Relaxed structures: Fm-3m HoTe(100) on Fm-3m Al(100)

4 cells of HoTe(100) on 9 of Al(100), with [01-1] along [011]; the film is strained by −2.0% and −2.0% in the plane and +0.5% along its normal. The learned potential PET-MAD placed the film on the substrate, for up to three pairs of terminations. DFT then relaxed up to 6 Å on each side of the interface, with the rest of the substrate held and the rest of the film rigid, and the same atoms of each slab alone.

The strained slab of Fm-3m HoTe(100) alone (16 Ho and 16 Te atoms), relaxed in r2SCAN+rVV10:
32
Lattice="8.4381 0 0 0 8.4381 0 0 0 24" pbc="T T F"
Te 1.405 1.371 6.959
Te 5.627 1.37 6.961
Te 1.408 5.589 6.957
Te 5.625 5.59 6.959
Ho 3.516 3.479 7.749
Ho 7.735 3.483 7.749
Ho 3.515 7.701 7.749
Ho 7.737 7.697 7.749
Ho 1.408 1.371 10.061
Ho 5.624 1.372 10.063
Ho 1.405 5.591 10.06
Ho 5.628 5.59 10.061
Te 3.515 3.483 10.747
Te 7.736 3.48 10.748
Te 3.516 7.699 10.747
Te 7.735 7.701 10.747
Te 1.404 1.381 13.291
Te 5.623 1.381 13.291
Te 1.404 5.601 13.291
Te 5.623 5.601 13.291
Ho 3.513 3.488 14.064
Ho 7.732 3.488 14.064
Ho 3.513 7.707 14.064
Ho 7.732 7.707 14.064
Ho 1.403 1.381 16.336
Ho 5.622 1.381 16.336
Ho 1.403 5.601 16.336
Ho 5.622 5.601 16.336
Te 3.513 3.493 17.174
Te 7.732 3.493 17.174
Te 3.513 7.712 17.174
Te 7.732 7.712 17.174
